Relaxed structures: Pm-3m YPd3(111) on R-3m Ba3Nb2O8(0001)

1 cell of YPd3(111) on 1 of Ba3Nb2O8(0001), with [1-10] along [1-210]; the film is strained by +4.0% and +4.0% in the plane and −3.0% along its normal. The learned potential PET-MAD placed the film on the substrate, for up to three pairs of terminations. DFT then relaxed up to 6 Å on each side of the interface, with the rest of the substrate held and the rest of the film rigid, and the same atoms of each slab alone.

The interface (9 Ba, 6 Nb, 24 O, 15 Pd and 5 Y atoms), relaxed in r2SCAN+rVV10:
59
Lattice="6.0061 0 0 -3.003 5.2014 0 0 0 44.8" pbc="T T F"
Ba 3 5.2 6.959
O 2.592 0.048 7.537
O 4.671 2.223 7.551
O 1.748 2.94 7.561
Nb 3.003 1.732 8.171
O -2.994 5.19 9.394
Ba -0.007 3.478 9.609
O 3.01 1.703 10.017
Nb 0 0 11.24
O 0 1.741 11.854
O -1.495 4.331 11.854
O 1.495 4.331 11.854
Ba 3.003 1.734 12.551
Ba 0 3.468 13.946
O 1.508 0.871 14.642
O 4.498 0.871 14.642
O 3.003 3.46 14.642
Nb 0 0 15.267
O 0 3.468 16.506
Ba 3.003 1.734 16.806
O 0 0 17.107
Nb 0 3.468 18.346
O 3.003 0.007 18.971
O 1.508 2.597 18.971
O 4.498 2.597 18.971
Ba 0 0 19.667
Ba 3.003 1.734 21.062
O 0 1.726 21.759
O -1.508 4.338 21.759
O 1.508 4.338 21.759
Nb 0.005 3.47 22.357
O 3.2 1.831 23.83
Ba 2.857 5.13 23.973
O 0.21 3.575 24.166
Nb 2.989 1.729 25.661
O 1.416 0.822 26.054
O 2.957 3.51 26.243
O 4.511 0.812 26.258
Ba -0.071 3.432 26.606
Y 2.899 5.149 28.156
Pd 2.9 0.048 28.956
Pd 1.489 2.498 28.959
Pd 4.332 2.511 28.965
Pd 1.312 0.761 31.057
Pd 4.511 0.765 31.057
Y -0.086 3.421 31.121
Pd 2.915 3.545 31.053
Pd -0.084 1.687 33.339
Y 2.919 1.687 33.339
Pd -1.586 4.288 33.339
Pd 1.417 4.288 33.339
Pd 1.401 2.564 35.612
Pd 4.435 2.568 35.612
Pd -0.087 5.139 35.612
Y 2.913 5.156 35.622
Pd 1.423 0.829 37.836
Pd 4.407 0.833 37.838
Pd 2.918 3.414 37.836
Y -0.082 3.427 37.86

The strained slab of Pm-3m YPd3(111) alone (15 Pd and 5 Y atoms), relaxed in r2SCAN+rVV10:
20
Lattice="6.0061 0 0 -3.003 5.2014 0 0 0 22.4" pbc="T T F"
Pd 2.93 0 6.711
Pd 1.462 2.559 6.714
Pd 4.409 2.564 6.711
Y 2.931 5.181 6.674
Pd 1.412 0.826 8.923
Pd 4.453 0.831 8.924
Y -0.068 3.44 8.915
Pd 2.937 3.468 8.923
Pd -0.064 1.705 11.202
Y 2.939 1.705 11.202
Pd -1.566 4.305 11.202
Pd 1.437 4.305 11.202
Pd 1.421 2.582 13.474
Pd 4.455 2.586 13.475
Pd -0.067 5.157 13.474
Y 2.933 5.174 13.484
Pd 1.443 0.846 15.699
Pd 4.427 0.851 15.7
Y -0.062 3.445 15.722
Pd 2.938 3.432 15.698
